Relaxed crystal structures

Cu3Ga2P4 (P-6m2), relaxed in r2SCAN+rVV10:
{"group": "P-6m2", "cell": {"a": 3.853, "c": 11.846}, "sites": [["Cu", "1a", 0, 0, 0], ["Cu", "2h", "1/3", "2/3", 0.1119], ["Ga", "2i", "2/3", "1/3", 0.3345], ["P", "2h", "1/3", "2/3", 0.4064], ["P", "2i", "2/3", "1/3", 0.1375]]}

Cu3Ga2P4 (P-42m), relaxed in r2SCAN+rVV10:
{"group": "P-42m", "cell": {"a": 5.212, "c": 5.702}, "sites": [["Ga", "1a", 0, 0, 0], ["Ga", "1d", 0.5, 0.5, 0], ["Cu", "2f", 0.5, 0, 0.5], ["Cu", "1c", 0, 0, 0.5], ["P", "4n", 0.2535, 0.2535, 0.2555]]}

Cu3Ga2P4 (P-4m2), no spin, relaxed in r2SCAN+rVV10:
{"group": "P-4m2", "cell": {"a": 3.797, "c": 21.418}, "sites": [["P", "1a", 0, 0, 0], ["Ga", "2g", 0, 0.5, 0.0642], ["P", "2f", 0.5, 0.5, 0.1281], ["Ga", "2g", 0, 0.5, 0.8072], ["P", "2e", 0, 0, 0.2566], ["Cu", "2g", 0, 0.5, 0.3134], ["P", "2f", 0.5, 0.5, 0.373], ["Cu", "2g", 0, 0.5, 0.4353], ["Cu", "2g", 0, 0.5, 0.5652], ["P", "1d", 0, 0, 0.5]]}

Cu3Ga2P4 (R-3m), relaxed in r2SCAN+rVV10:
{"group": "R-3m", "cell": {"a": 3.827, "c": 72.056}, "sites": [["P", "6c", 0, 0, 0.0153], ["Ga", "6c", 0, 0, 0.3064], ["P", "6c", 0, 0, 0.2744], ["Ga", "6c", 0, 0, 0.4038], ["P", "6c", 0, 0, 0.4357], ["Cu", "6c", 0, 0, 0.111], ["Cu", "6c", 0, 0, 0.4674], ["P", "6c", 0, 0, 0.1449], ["Cu", "6c", 0, 0, 0.1774]]}

Cu3Ga2P4 (R3m), relaxed in r2SCAN+rVV10:
{"group": "R3m", "cell": {"a": 3.817, "c": 72.249}, "sites": [["P", "3a", 0, 0, 0], ["Ga", "3a", 0, 0, 0.6781], ["P", "3a", 0, 0, 0.7105], ["Ga", "3a", 0, 0, 0.3884], ["P", "3a", 0, 0, 0.4208], ["Ga", "3a", 0, 0, 0.0986], ["P", "3a", 0, 0, 0.131], ["Ga", "3a", 0, 0, 0.8087], ["P", "3a", 0, 0, 0.8411], ["Cu", "3a", 0, 0, 0.5168], ["Cu", "3a", 0, 0, 0.8727], ["P", "3a", 0, 0, 0.5503], ["Cu", "3a", 0, 0, 0.2285], ["Cu", "3a", 0, 0, 0.5828], ["P", "3a", 0, 0, 0.2608], ["Cu", "3a", 0, 0, 0.9374], ["Cu", "3a", 0, 0, 0.2942], ["P", "3a", 0, 0, 0.97]]}

CuP3 (P-4m2), no spin, relaxed in r2SCAN+rVV10:
{"group": "P-4m2", "cell": {"a": 3.606, "c": 5.247}, "sites": [["Cu", "1a", 0, 0, 0], ["P", "1c", 0.5, 0.5, 0.5], ["P", "2g", 0, 0.5, 0.2436]]}

Cu8P7 (P-3m1), no spin, relaxed in r2SCAN+rVV10:
{"group": "P-3m1", "cell": {"a": 3.828, "c": 17.344}, "sites": [["P", "2d", "1/3", "2/3", 0.019], ["P", "2d", "1/3", "2/3", 0.1417], ["Cu", "2d", "2/3", "1/3", 0.18], ["Cu", "2d", "1/3", "2/3", 0.2765], ["P", "2d", "2/3", "1/3", 0.3189], ["Cu", "2c", 0, 0, 0.3644], ["Cu", "2d", "2/3", "1/3", 0.4538], ["P", "1b", 0, 0, 0.5]]}

Cu6Ga3P10 (P-4m2), no spin, relaxed in r2SCAN+rVV10:
{"group": "P-4m2", "cell": {"a": 3.931, "c": 20.234}, "sites": [["Ga", "1a", 0, 0, 0], ["P", "2g", 0, 0.5, 0.0658], ["Ga", "2f", 0.5, 0.5, 0.1311], ["P", "2g", 0, 0.5, 0.8039], ["P", "2e", 0, 0, 0.2477], ["P", "2g", 0, 0.5, 0.3019], ["Cu", "2e", 0, 0, 0.3749], ["Cu", "2f", 0.5, 0.5, 0.3618], ["P", "2g", 0, 0.5, 0.5658], ["Cu", "1d", 0, 0, 0.5], ["Cu", "1c", 0.5, 0.5, 0.5]]}

Cu3Ga2P4 (Amm2), relaxed in r2SCAN+rVV10:
{"group": "Amm2", "cell": {"a": 3.831, "b": 3.817, "c": 164.583}, "sites": [["P", "2a", 0, 0, 0], ["P", "2a", 0, 0, 0.0335], ["P", "2a", 0, 0, 0.0667], ["P", "2a", 0, 0, 0.0999], ["P", "2a", 0, 0, 0.1331], ["P", "2a", 0, 0, 0.1662], ["P", "2a", 0, 0, 0.1994], ["P", "2a", 0, 0, 0.2326], ["P", "2a", 0, 0, 0.2658], ["Ga", "2a", 0, 0, 0.5087], ["Ga", "2a", 0, 0, 0.5418], ["Ga", "2a", 0, 0, 0.575], ["Ga", "2a", 0, 0, 0.6082], ["Ga", "2a", 0, 0, 0.6414], ["Ga", "2a", 0, 0, 0.6745], ["Ga", "2a", 0, 0, 0.7077], ["Ga", "2a", 0, 0, 0.7409], ["P", "2b", 0.5, 0, 0.5169], ["P", "2b", 0.5, 0, 0.5501], ["P", "2b", 0.5, 0, 0.5833], ["P", "2b", 0.5, 0, 0.6165], ["P", "2b", 0.5, 0, 0.6496], ["P", "2b", 0.5, 0, 0.6828], ["P", "2b", 0.5, 0, 0.716], ["P", "2b", 0.5, 0, 0.7492], ["Ga", "2b", 0.5, 0, 0.0252], ["Ga", "2b", 0.5, 0, 0.0584], ["Ga", "2b", 0.5, 0, 0.0916], ["Ga", "2b", 0.5, 0, 0.1248], ["Ga", "2b", 0.5, 0, 0.158], ["Ga", "2b", 0.5, 0, 0.1911], ["Ga", "2b", 0.5, 0, 0.2243], ["Ga", "2b", 0.5, 0, 0.2575], ["P", "2a", 0, 0, 0.7736], ["Cu", "2b", 0.5, 0, 0.7808], ["P", "2b", 0.5, 0, 0.2878], ["P", "2a", 0, 0, 0.2954], ["P", "2a", 0, 0, 0.8032], ["Cu", "2b", 0.5, 0, 0.81], ["P", "2b", 0.5, 0, 0.3177], ["Cu", "2a", 0, 0, 0.3257], ["Cu", "2a", 0, 0, 0.3424], ["Cu", "2a", 0, 0, 0.3589], ["Cu", "2a", 0, 0, 0.3756], ["Cu", "2a", 0, 0, 0.3921], ["Cu", "2a", 0, 0, 0.4087], ["Cu", "2a", 0, 0, 0.4252], ["Cu", "2a", 0, 0, 0.4419], ["Cu", "2a", 0, 0, 0.4584], ["Cu", "2a", 0, 0, 0.4749], ["Cu", "2a", 0, 0, 0.4911], ["Cu", "2b", 0.5, 0, 0.8258], ["Cu", "2b", 0.5, 0, 0.8424], ["Cu", "2b", 0.5, 0, 0.8591], ["Cu", "2b", 0.5, 0, 0.8755], ["Cu", "2b", 0.5, 0, 0.8921], ["Cu", "2b", 0.5, 0, 0.9087], ["Cu", "2b", 0.5, 0, 0.9253], ["Cu", "2b", 0.5, 0, 0.9418], ["Cu", "2b", 0.5, 0, 0.9584], ["Cu", "2b", 0.5, 0, 0.9752], ["Cu", "2b", 0.5, 0, 0.9922], ["P", "2a", 0, 0, 0.8341], ["P", "2b", 0.5, 0, 0.3507], ["P", "2a", 0, 0, 0.8673], ["P", "2b", 0.5, 0, 0.3838], ["P", "2a", 0, 0, 0.9004], ["P", "2b", 0.5, 0, 0.417], ["P", "2a", 0, 0, 0.9336], ["P", "2b", 0.5, 0, 0.4501], ["P", "2a", 0, 0, 0.9667], ["P", "2b", 0.5, 0, 0.4832]]}

Cu3Ga2P4 (P3m1), relaxed in r2SCAN+rVV10:
{"group": "P3m1", "cell": {"a": 3.823, "c": 95.677}, "sites": [["P", "1a", 0, 0, 0], ["P", "1a", 0, 0, 0.0988], ["P", "1a", 0, 0, 0.1974], ["P", "1a", 0, 0, 0.2961], ["P", "1a", 0, 0, 0.3947], ["P", "1a", 0, 0, 0.4934], ["P", "1a", 0, 0, 0.5913], ["P", "1a", 0, 0, 0.6899], ["P", "1a", 0, 0, 0.7885], ["P", "1a", 0, 0, 0.8868], ["P", "1b", "1/3", "2/3", 0.033], ["P", "1b", "1/3", "2/3", 0.1316], ["P", "1b", "1/3", "2/3", 0.2303], ["P", "1b", "1/3", "2/3", 0.3289], ["P", "1b", "1/3", "2/3", 0.4276], ["P", "1b", "1/3", "2/3", 0.5261], ["P", "1b", "1/3", "2/3", 0.6241], ["P", "1b", "1/3", "2/3", 0.7227], ["P", "1b", "1/3", "2/3", 0.8212], ["P", "1c", "2/3", "1/3", 0.0659], ["P", "1c", "2/3", "1/3", 0.1645], ["P", "1c", "2/3", "1/3", 0.2632], ["P", "1c", "2/3", "1/3", 0.3618], ["P", "1c", "2/3", "1/3", 0.4605], ["P", "1c", "2/3", "1/3", 0.5585], ["P", "1c", "2/3", "1/3", 0.657], ["P", "1c", "2/3", "1/3", 0.7556], ["P", "1c", "2/3", "1/3", 0.8541], ["Ga", "1b", "1/3", "2/3", 0.0083], ["Ga", "1b", "1/3", "2/3", 0.107], ["Ga", "1b", "1/3", "2/3", 0.2057], ["Ga", "1b", "1/3", "2/3", 0.3043], ["Ga", "1b", "1/3", "2/3", 0.403], ["Ga", "1b", "1/3", "2/3", 0.5016], ["Ga", "1c", "2/3", "1/3", 0.0412], ["Ga", "1c", "2/3", "1/3", 0.1399], ["Ga", "1c", "2/3", "1/3", 0.2386], ["Ga", "1c", "2/3", "1/3", 0.3372], ["Ga", "1c", "2/3", "1/3", 0.4359], ["Ga", "1a", 0, 0, 0.0741], ["Ga", "1a", 0, 0, 0.1728], ["Ga", "1a", 0, 0, 0.2714], ["Ga", "1a", 0, 0, 0.3701], ["Ga", "1a", 0, 0, 0.4688], ["Cu", "1c", "2/3", "1/3", 0.5333], ["Cu", "1b", "1/3", "2/3", 0.5499], ["Cu", "1a", 0, 0, 0.5668], ["Cu", "1c", "2/3", "1/3", 0.583], ["Cu", "1b", "1/3", "2/3", 0.5996], ["Cu", "1a", 0, 0, 0.616], ["Cu", "1c", "2/3", "1/3", 0.6325], ["Cu", "1b", "1/3", "2/3", 0.6487], ["Cu", "1a", 0, 0, 0.6653], ["Cu", "1c", "2/3", "1/3", 0.6815], ["Cu", "1b", "1/3", "2/3", 0.6982], ["Cu", "1a", 0, 0, 0.7145], ["Cu", "1c", "2/3", "1/3", 0.7311], ["Cu", "1b", "1/3", "2/3", 0.7473], ["Cu", "1a", 0, 0, 0.7639], ["Cu", "1c", "2/3", "1/3", 0.7801], ["Cu", "1b", "1/3", "2/3", 0.7966], ["Cu", "1a", 0, 0, 0.8131], ["Cu", "1c", "2/3", "1/3", 0.8296], ["Cu", "1b", "1/3", "2/3", 0.8459], ["Cu", "1a", 0, 0, 0.8624], ["Cu", "1c", "2/3", "1/3", 0.8787], ["P", "1a", 0, 0, 0.9087], ["Cu", "1b", "1/3", "2/3", 0.9158], ["P", "1b", "1/3", "2/3", 0.9392], ["P", "1c", "2/3", "1/3", 0.9493], ["P", "1c", "2/3", "1/3", 0.9713], ["Cu", "1a", 0, 0, 0.9762]]}

Cu3Ga2P4 (Pm), relaxed in r2SCAN+rVV10:
{"group": "Pm", "cell": {"a": 5.756, "b": 7.482, "c": 7.128, "beta": 90.6}, "sites": [["Cu", "1a", 0, 0, 0], ["Cu", "1b", 0.066, 0.5, 0.1586], ["Cu", "2c", 0.0974, 0.192, 0.301], ["Cu", "2c", 0.1234, 0.2438, 0.7551], ["Ga", "2c", 0.5917, 0.263, 0.7799], ["Ga", "2c", 0.6087, 0.2453, 0.2796], ["P", "1a", 0.3678, 0, 0.8675], ["P", "1a", 0.3719, 0, 0.1817], ["P", "1b", 0.3327, 0.5, 0.666], ["P", "1b", 0.3754, 0.5, 0.3556], ["P", "2c", 0.8384, 0.1477, 0.5409], ["P", "2c", 0.8598, 0.2785, 0.0269]]}

CuP3 (R3m), no spin, relaxed in r2SCAN+rVV10:
{"group": "R3m", "cell": {"a": 3.684, "c": 17.755}, "sites": [["Cu", "3a", 0, 0, 0], ["P", "3a", 0, 0, 0.1258], ["P", "3a", 0, 0, 0.5125], ["P", "3a", 0, 0, 0.6318]]}

Cu3Ga2P4 (Cmcm), relaxed in r2SCAN+rVV10:
{"group": "Cmcm", "cell": {"a": 3.811, "b": 62.73, "c": 7.577}, "sites": [["Cu", "4c", 0, 0.0227, 0.25], ["Cu", "4c", 0, 0.0672, 0.25], ["Cu", "4c", 0, 0.2404, 0.25], ["Cu", "4c", 0, 0.9326, 0.25], ["Cu", "4c", 0, 0.9774, 0.25], ["Cu", "8f", 0, 0.4356, 0.0007], ["Cu", "8f", 0, 0.4785, 0.0003], ["Ga", "4c", 0, 0.1552, 0.25], ["Ga", "4c", 0, 0.8459, 0.25], ["Ga", "8f", 0, 0.3016, 0.0062], ["Ga", "8f", 0, 0.389, 0.5014], ["P", "4c", 0, 0.3244, 0.25], ["P", "4c", 0, 0.4119, 0.25], ["P", "4c", 0, 0.5, 0.25], ["P", "4c", 0, 0.5877, 0.25], ["P", "4c", 0, 0.6771, 0.25], ["P", "4c", 0, 0.7608, 0.25], ["P", "8f", 0, 0.0437, 0.5004], ["P", "8f", 0, 0.1326, 0.0023], ["P", "8f", 0, 0.2206, 0.5044]]}
